Relaxed crystal structures

Ba3LaMn2O8 (Amm2), relaxed in r2SCAN:
{"group": "Amm2", "cell": {"a": 5.617, "b": 5.614, "c": 12.854}, "sites": [["Ba", "2a", 0, 0, 0], ["Ba", "2a", 0, 0, 0.2883], ["Ba", "2b", 0.5, 0, 0.4944], ["La", "2b", 0.5, 0, 0.7736], ["Mn", "2a", 0, 0, 0.6426], ["Mn", "2b", 0.5, 0, 0.1412], ["O", "2a", 0, 0, 0.4955], ["O", "2a", 0, 0, 0.7946], ["O", "2b", 0.5, 0, 0.2905], ["O", "2b", 0.5, 0, 0.9773], ["O", "8f", 0.259, 0.2435, 0.6471]]}

Ra3LaMn2O8 (Amm2), relaxed in r2SCAN:
{"group": "Amm2", "cell": {"a": 5.688, "b": 5.685, "c": 13.35}, "sites": [["Ra", "2a", 0, 0, 0], ["Ra", "2a", 0, 0, 0.2903], ["Ra", "2b", 0.5, 0, 0.4917], ["La", "2b", 0.5, 0, 0.7626], ["Mn", "2a", 0, 0, 0.6444], ["Mn", "2b", 0.5, 0, 0.1419], ["O", "2a", 0, 0, 0.5031], ["O", "2a", 0, 0, 0.7907], ["O", "2b", 0.5, 0, 0.2864], ["O", "2b", 0.5, 0, 0.9926], ["O", "8f", 0.2602, 0.2406, 0.649]]}

Ca3LaMn2O8 (Amm2), relaxed in r2SCAN:
{"group": "Amm2", "cell": {"a": 5.367, "b": 5.376, "c": 11.874}, "sites": [["Ca", "2a", 0, 0, 0], ["Ca", "2a", 0, 0, 0.2823], ["Ca", "2b", 0.5, 0, 0.4977], ["La", "2b", 0.5, 0, 0.7836], ["Mn", "2a", 0, 0, 0.6353], ["Mn", "2b", 0.5, 0, 0.1387], ["O", "2a", 0, 0, 0.4747], ["O", "2a", 0, 0, 0.8049], ["O", "2b", 0.5, 0, 0.3052], ["O", "2b", 0.5, 0, 0.9761], ["O", "8f", 0.2507, 0.2503, 0.6393]]}

LaMg3Mn2O8 (Amm2), relaxed in r2SCAN:
{"group": "Amm2", "cell": {"a": 5.316, "b": 5.35, "c": 11.095}, "sites": [["Mg", "2a", 0, 0, 0], ["Mg", "2a", 0, 0, 0.2837], ["Mg", "2b", 0.5, 0, 0.4938], ["La", "2b", 0.5, 0, 0.7844], ["Mn", "2a", 0, 0, 0.6306], ["Mn", "2b", 0.5, 0, 0.141], ["O", "2a", 0, 0, 0.4606], ["O", "2a", 0, 0, 0.8157], ["O", "2b", 0.5, 0, 0.3168], ["O", "2b", 0.5, 0, 0.977], ["O", "8f", 0.2444, 0.2547, 0.6342]]}
